Relaxed structures from a DFT study of SiMe3(OMe) adsorbed on bare Ru(0001)

They can include metastable forms and reference structures, such as a clean host or a free molecule. Learned potentials proposed many of the starting structures, and made any amorphous part.

A slab (C4H12ORu64Si), relaxed in r2SCAN+rVV10 with the first 32 atoms held:
82
Lattice="10.788 0 0 -5.394 9.3427 0 0 0 27" pbc="T T F"
Ru 0 1.557 5
Ru 2.697 1.557 5
Ru 5.394 1.557 5
Ru 8.091 1.557 5
Ru -1.349 3.893 5
Ru 1.349 3.893 5
Ru 4.045 3.893 5
Ru 6.743 3.893 5
Ru -2.697 6.229 5
Ru 0 6.229 5
Ru 2.697 6.229 5
Ru 5.394 6.229 5
Ru -4.045 8.564 5
Ru -1.349 8.564 5
Ru 1.349 8.564 5
Ru 4.045 8.564 5
Ru 1.349 0.779 7.126
Ru 4.045 0.779 7.126
Ru 6.743 0.779 7.126
Ru 9.44 0.779 7.126
Ru 0 3.114 7.126
Ru 2.697 3.114 7.126
Ru 5.394 3.114 7.126
Ru 8.091 3.114 7.126
Ru -1.349 5.45 7.126
Ru 1.349 5.45 7.126
Ru 4.045 5.45 7.126
Ru 6.743 5.45 7.126
Ru -2.697 7.786 7.126
Ru 0 7.786 7.126
Ru 2.697 7.786 7.126
Ru 5.394 7.786 7.126
Ru 8.096 1.554 9.249
Ru -1.336 3.886 9.243
Ru 1.356 3.885 9.244
Ru 4.053 3.887 9.245
Ru 6.753 3.887 9.246
Ru -2.686 6.227 9.247
Ru 0.008 6.226 9.243
Ru 2.707 6.228 9.246
Ru 5.402 6.228 9.248
Ru -1.341 8.557 9.242
Ru 1.36 8.559 9.239
Ru 0.016 1.55 9.262
Ru 2.697 1.553 9.252
Ru 5.405 1.55 9.254
Ru -4.037 8.564 9.253
Ru 4.056 8.558 9.252
Ru 4.072 0.78 11.29
Ru 6.732 0.773 11.291
Ru 9.425 0.778 11.318
Ru 0.013 3.145 11.286
Ru 2.707 3.144 11.287
Ru 5.406 3.116 11.293
Ru 8.082 3.129 11.287
Ru -1.342 5.446 11.298
Ru 1.351 5.449 11.295
Ru 4.047 5.449 11.297
Ru 6.75 5.45 11.293
Ru -2.686 7.749 11.285
Ru 5.4 7.748 11.295
Ru 0.011 7.785 11.295
Ru 2.69 7.765 11.294
Ru 1.365 0.771 11.362
H 9.143 0.307 13.327
H 3.568 1.273 13.533
O 1.567 0.788 13.68
H 9.611 2.015 13.769
H 5.43 7.341 14.028
H -2.154 8.919 14.015
C 2.918 0.615 14.133
C 9.54 0.984 14.125
Si 0.359 0.337 14.785
H 8.75 0.955 14.883
C 5.732 7.833 14.961
H 3.015 0.927 15.175
H -4.078 7.432 15.237
H 5.017 7.533 15.733
H 0.947 2.232 16.272
C 0.732 1.17 16.412
H 1.566 0.718 16.951
H -0.147 1.096 17.057

A slab (C4H12ORu64Si), relaxed in r2SCAN+rVV10 with the first 32 atoms held:
82
Lattice="10.788 0 0 -5.394 9.3427 0 0 0 27" pbc="T T F"
Ru 0 1.557 5
Ru 2.697 1.557 5
Ru 5.394 1.557 5
Ru 8.091 1.557 5
Ru -1.349 3.893 5
Ru 1.349 3.893 5
Ru 4.045 3.893 5
Ru 6.743 3.893 5
Ru -2.697 6.229 5
Ru 0 6.229 5
Ru 2.697 6.229 5
Ru 5.394 6.229 5
Ru -4.045 8.564 5
Ru -1.349 8.564 5
Ru 1.349 8.564 5
Ru 4.045 8.564 5
Ru 1.349 0.779 7.126
Ru 4.045 0.779 7.126
Ru 6.743 0.779 7.126
Ru 9.44 0.779 7.126
Ru 0 3.114 7.126
Ru 2.697 3.114 7.126
Ru 5.394 3.114 7.126
Ru 8.091 3.114 7.126
Ru -1.349 5.45 7.126
Ru 1.349 5.45 7.126
Ru 4.045 5.45 7.126
Ru 6.743 5.45 7.126
Ru -2.697 7.786 7.126
Ru 0 7.786 7.126
Ru 2.697 7.786 7.126
Ru 5.394 7.786 7.126
Ru -1.336 3.886 9.243
Ru 1.357 3.885 9.244
Ru 4.053 3.887 9.245
Ru 6.754 3.886 9.245
Ru -2.686 6.227 9.248
Ru 0.008 6.226 9.243
Ru 2.707 6.228 9.248
Ru 5.403 6.229 9.25
Ru -1.34 8.557 9.241
Ru 1.36 8.56 9.239
Ru 4.056 8.558 9.248
Ru 0.015 1.55 9.264
Ru 2.698 1.554 9.252
Ru 5.404 1.55 9.255
Ru 8.097 1.554 9.251
Ru -4.037 8.565 9.251
Ru 4.074 0.782 11.29
Ru 6.732 0.773 11.29
Ru 9.425 0.774 11.32
Ru 0.01 3.149 11.289
Ru 2.712 3.142 11.287
Ru 5.404 3.115 11.294
Ru 8.083 3.132 11.288
Ru -1.341 5.446 11.297
Ru 1.351 5.449 11.295
Ru 4.049 5.451 11.298
Ru 6.75 5.451 11.295
Ru 5.401 7.747 11.29
Ru -2.689 7.75 11.284
Ru 0.012 7.784 11.295
Ru 2.691 7.766 11.293
Ru 1.369 0.774 11.36
H 9.225 1.423 13.3
H 3.597 1.127 13.562
O 1.561 0.73 13.669
H 4.151 9.03 13.774
H -2.243 8.784 13.994
C 2.895 0.494 14.134
C 9.54 0.727 14.117
H 0.271 3.61 14.091
Si 0.4 1.24 14.795
H 8.735 0.825 14.852
C 0.533 3.078 15.013
H 3 0.763 15.188
H 1.55 3.379 15.28
H -0.141 3.426 15.8
H -4.568 8.604 16.226
C 0.698 0.333 16.397
H -0.178 0.46 17.039
H 1.562 0.696 16.956

A slab (C4H12ORu64Si), relaxed in r2SCAN+rVV10 with the first 32 atoms held:
82
Lattice="10.788 0 0 -5.394 9.3427 0 0 0 27" pbc="T T F"
Ru 0 1.557 5
Ru 2.697 1.557 5
Ru 5.394 1.557 5
Ru 8.091 1.557 5
Ru -1.349 3.893 5
Ru 1.349 3.893 5
Ru 4.045 3.893 5
Ru 6.743 3.893 5
Ru -2.697 6.229 5
Ru 0 6.229 5
Ru 2.697 6.229 5
Ru 5.394 6.229 5
Ru -4.045 8.564 5
Ru -1.349 8.564 5
Ru 1.349 8.564 5
Ru 4.045 8.564 5
Ru 1.349 0.779 7.126
Ru 4.045 0.779 7.126
Ru 6.743 0.779 7.126
Ru 9.44 0.779 7.126
Ru 0 3.114 7.126
Ru 2.697 3.114 7.126
Ru 5.394 3.114 7.126
Ru 8.091 3.114 7.126
Ru -1.349 5.45 7.126
Ru 1.349 5.45 7.126
Ru 4.045 5.45 7.126
Ru 6.743 5.45 7.126
Ru -2.697 7.786 7.126
Ru 0 7.786 7.126
Ru 2.697 7.786 7.126
Ru 5.394 7.786 7.126
Ru 5.399 1.549 9.25
Ru 8.102 1.55 9.247
Ru 1.359 3.888 9.239
Ru 4.051 3.888 9.248
Ru 6.753 3.889 9.243
Ru 0.008 6.224 9.239
Ru 2.704 6.222 9.242
Ru 5.404 6.226 9.244
Ru -1.339 8.561 9.248
Ru 1.353 8.558 9.248
Ru 4.058 8.559 9.243
Ru 0.013 1.545 9.253
Ru 2.701 1.549 9.252
Ru -1.339 3.891 9.255
Ru -2.688 6.221 9.25
Ru -4.039 8.565 9.264
Ru 4.078 0.797 11.29
Ru 6.745 0.771 11.299
Ru 9.415 0.77 11.286
Ru -0.014 3.13 11.29
Ru 2.729 3.134 11.285
Ru 5.394 3.113 11.296
Ru 8.092 3.114 11.294
Ru -1.335 5.438 11.29
Ru 6.736 5.424 11.29
Ru 1.349 5.455 11.295
Ru 4.05 5.45 11.297
Ru -2.682 7.769 11.319
Ru 0.022 7.781 11.292
Ru 2.699 7.781 11.294
Ru 5.367 7.765 11.292
Ru 1.349 0.79 11.36
H -3.061 7.26 13.32
H -0.04 2.563 13.581
O 1.294 0.974 13.669
H -1.771 8.435 13.844
H 1.663 2.992 13.953
H 4.87 7.688 13.984
C 0.869 2.262 14.13
C -2.673 7.897 14.152
Si -3.994 9.039 14.779
H -2.375 7.161 14.905
C 5.145 8.2 14.915
H 4.347 8.913 15.136
H 0.62 2.239 15.193
H 5.159 7.448 15.71
H 2.799 1.058 16.315
C 1.941 0.389 16.424
H 1.154 0.925 16.956
H -3.141 8.901 17.064

A slab (C4H12ORu64Si), relaxed in r2SCAN+rVV10 with the first 32 atoms held:
82
Lattice="10.788 0 0 -5.394 9.3427 0 0 0 27" pbc="T T F"
Ru 0 1.557 5
Ru 2.697 1.557 5
Ru 5.394 1.557 5
Ru 8.091 1.557 5
Ru -1.349 3.893 5
Ru 1.349 3.893 5
Ru 4.045 3.893 5
Ru 6.743 3.893 5
Ru -2.697 6.229 5
Ru 0 6.229 5
Ru 2.697 6.229 5
Ru 5.394 6.229 5
Ru -4.045 8.564 5
Ru -1.349 8.564 5
Ru 1.349 8.564 5
Ru 4.045 8.564 5
Ru 1.349 0.779 7.126
Ru 4.045 0.779 7.126
Ru 6.743 0.779 7.126
Ru 9.44 0.779 7.126
Ru 0 3.114 7.126
Ru 2.697 3.114 7.126
Ru 5.394 3.114 7.126
Ru 8.091 3.114 7.126
Ru -1.349 5.45 7.126
Ru 1.349 5.45 7.126
Ru 4.045 5.45 7.126
Ru 6.743 5.45 7.126
Ru -2.697 7.786 7.126
Ru 0 7.786 7.126
Ru 2.697 7.786 7.126
Ru 5.394 7.786 7.126
Ru 0.006 1.552 9.244
Ru 2.708 1.55 9.247
Ru 5.404 1.554 9.248
Ru -1.338 3.888 9.249
Ru 1.356 3.886 9.249
Ru 4.056 3.886 9.25
Ru -2.689 6.222 9.242
Ru 0.008 6.223 9.25
Ru 2.707 6.224 9.246
Ru 5.406 6.222 9.247
Ru -4.035 8.56 9.245
Ru -1.339 8.561 9.243
Ru 1.358 8.559 9.25
Ru 4.054 8.563 9.247
Ru 8.1 1.552 9.258
Ru 6.75 3.888 9.251
Ru 1.35 0.777 11.298
Ru 4.044 0.774 11.295
Ru 6.739 0.751 11.311
Ru 9.462 0.756 11.292
Ru 0.025 3.112 11.291
Ru 2.697 3.107 11.295
Ru 5.376 3.119 11.299
Ru 8.105 3.119 11.332
Ru 1.351 5.447 11.296
Ru -1.331 5.467 11.29
Ru 4.052 5.452 11.293
Ru 6.737 5.467 11.289
Ru -2.691 7.779 11.297
Ru -0.004 7.776 11.292
Ru 2.708 7.778 11.294
Ru 5.399 7.785 11.297
H 7.935 2.541 13.296
H 6.888 0.54 13.616
H 8.106 4.285 13.82
H 4.944 3.01 13.858
C 8.171 3.24 14.141
H 5.271 0.48 14.372
H -1.595 3.022 14.454
C 6.341 0.355 14.573
H 5.25 4.561 14.634
C 5.222 3.483 14.813
H 1.148 8.657 14.838
Si 6.858 2.842 15.428
H 4.41 3.274 15.514
O 6.796 1.197 15.601
H 7.44 4.607 17.046
C 7.327 3.521 17.086
H 8.272 3.095 17.428
H 6.563 3.288 17.83

A slab (C4H12ORu64Si), relaxed in rev-vdW-DF2 with the first 32 atoms held:
82
Lattice="10.8452 0 0 -5.4226 9.3922 0 0 0 27.1431" pbc="T T F"
Ru 0 1.565 5.026
Ru 2.711 1.565 5.026
Ru 5.423 1.565 5.026
Ru 8.134 1.565 5.026
Ru -1.356 3.914 5.026
Ru 1.356 3.914 5.026
Ru 4.066 3.914 5.026
Ru 6.779 3.914 5.026
Ru -2.711 6.262 5.026
Ru 0 6.262 5.026
Ru 2.711 6.262 5.026
Ru 5.423 6.262 5.026
Ru -4.066 8.609 5.026
Ru -1.356 8.609 5.026
Ru 1.356 8.609 5.026
Ru 4.066 8.609 5.026
Ru 1.356 0.783 7.164
Ru 4.066 0.783 7.164
Ru 6.779 0.783 7.164
Ru 9.49 0.783 7.164
Ru 0 3.131 7.164
Ru 2.711 3.131 7.164
Ru 5.423 3.131 7.164
Ru 8.134 3.131 7.164
Ru -1.356 5.479 7.164
Ru 1.356 5.479 7.164
Ru 4.066 5.479 7.164
Ru 6.779 5.479 7.164
Ru -2.711 7.827 7.164
Ru 0 7.827 7.164
Ru 2.711 7.827 7.164
Ru 5.423 7.827 7.164
Ru 0.014 1.559 9.309
Ru 2.709 1.562 9.301
Ru 5.431 1.56 9.299
Ru 8.138 1.563 9.296
Ru -1.345 3.908 9.292
Ru 1.362 3.906 9.292
Ru 4.072 3.909 9.293
Ru 6.786 3.908 9.292
Ru -2.703 6.261 9.294
Ru 0.007 6.26 9.291
Ru 2.719 6.261 9.293
Ru 5.429 6.262 9.295
Ru -4.06 8.611 9.303
Ru -1.35 8.604 9.29
Ru 1.365 8.606 9.289
Ru 4.075 8.605 9.297
Ru 4.092 0.785 11.35
Ru 8.128 3.143 11.349
Ru 0.006 3.158 11.35
Ru 2.72 3.161 11.349
Ru -2.701 7.793 11.347
Ru 1.364 0.775 11.429
Ru 6.773 0.776 11.353
Ru 9.474 0.779 11.367
Ru 5.431 3.134 11.354
Ru -1.35 5.477 11.358
Ru 1.357 5.478 11.357
Ru 4.068 5.479 11.357
Ru 6.783 5.479 11.354
Ru 0.007 7.826 11.356
Ru 2.707 7.816 11.357
Ru 5.423 7.799 11.357
H 9.166 0.544 13.525
H 3.615 1.219 13.568
O 1.592 0.804 13.784
H -1.143 2.178 14.093
H 5.392 7.451 14.136
H -2.179 8.939 14.143
C 2.952 0.607 14.218
C 9.618 1.117 14.372
Si 0.388 0.383 14.934
C 5.723 7.917 15.081
H 3.088 0.971 15.248
H 8.867 1.036 15.177
H -4.15 7.474 15.344
H 4.998 7.631 15.862
H 1.108 2.237 16.442
C 0.862 1.172 16.569
H 1.707 0.677 17.068
H 0 1.11 17.251

A slab (C4H12ORu64Si), relaxed in vdW-DF2 with the first 32 atoms held:
82
Lattice="11.1785 0 0 -5.5893 9.6809 0 0 0 27.9774" pbc="T T F"
Ru 0 1.613 5.181
Ru 2.795 1.613 5.181
Ru 5.589 1.613 5.181
Ru 8.384 1.613 5.181
Ru -1.398 4.034 5.181
Ru 1.398 4.034 5.181
Ru 4.191 4.034 5.181
Ru 6.987 4.034 5.181
Ru -2.795 6.455 5.181
Ru 0 6.455 5.181
Ru 2.795 6.455 5.181
Ru 5.589 6.455 5.181
Ru -4.191 8.874 5.181
Ru -1.398 8.874 5.181
Ru 1.398 8.874 5.181
Ru 4.191 8.874 5.181
Ru 1.398 0.807 7.384
Ru 4.191 0.807 7.384
Ru 6.987 0.807 7.384
Ru 9.782 0.807 7.384
Ru 0 3.227 7.384
Ru 2.795 3.227 7.384
Ru 5.589 3.227 7.384
Ru 8.384 3.227 7.384
Ru -1.398 5.647 7.384
Ru 1.398 5.647 7.384
Ru 4.191 5.647 7.384
Ru 6.987 5.647 7.384
Ru -2.795 8.068 7.384
Ru 0 8.068 7.384
Ru 2.795 8.068 7.384
Ru 5.589 8.068 7.384
Ru 0.013 1.608 9.592
Ru 2.793 1.609 9.589
Ru 5.595 1.61 9.58
Ru 8.389 1.61 9.58
Ru -1.389 4.029 9.579
Ru 1.403 4.028 9.578
Ru 4.197 4.029 9.58
Ru 6.993 4.03 9.577
Ru -2.788 6.453 9.579
Ru 0.006 6.452 9.578
Ru 2.801 6.452 9.578
Ru 5.595 6.453 9.58
Ru -4.186 8.876 9.59
Ru -1.393 8.87 9.576
Ru 1.404 8.87 9.576
Ru 4.199 8.871 9.58
Ru 4.214 0.808 11.696
Ru 6.986 0.801 11.702
Ru 9.768 0.803 11.702
Ru 0.002 3.245 11.7
Ru 2.801 3.247 11.7
Ru 5.594 3.228 11.702
Ru 8.382 3.232 11.699
Ru -1.393 5.647 11.705
Ru 1.399 5.645 11.705
Ru 4.192 5.646 11.704
Ru 6.99 5.647 11.702
Ru -2.785 8.044 11.698
Ru 5.586 8.05 11.704
Ru 0.002 8.068 11.704
Ru 2.794 8.065 11.704
Ru 1.398 0.803 11.76
H 3.652 1.116 14.216
H 9.614 0.895 14.273
O 1.636 0.815 14.591
H 5.428 7.839 14.673
C 3.031 0.627 14.971
H -2.301 9.245 15.008
H -0.988 2.342 15.113
C 10.027 1.266 15.219
Si 0.422 0.362 15.705
C 5.778 8.172 15.656
H 3.234 1.095 15.937
H 6.71 7.64 15.87
H 9.256 1.111 15.981
H 5.035 7.853 16.395
C 0.941 0.901 17.442
H 1.188 1.966 17.476
H 1.799 0.342 17.822
H 0.111 0.734 18.136
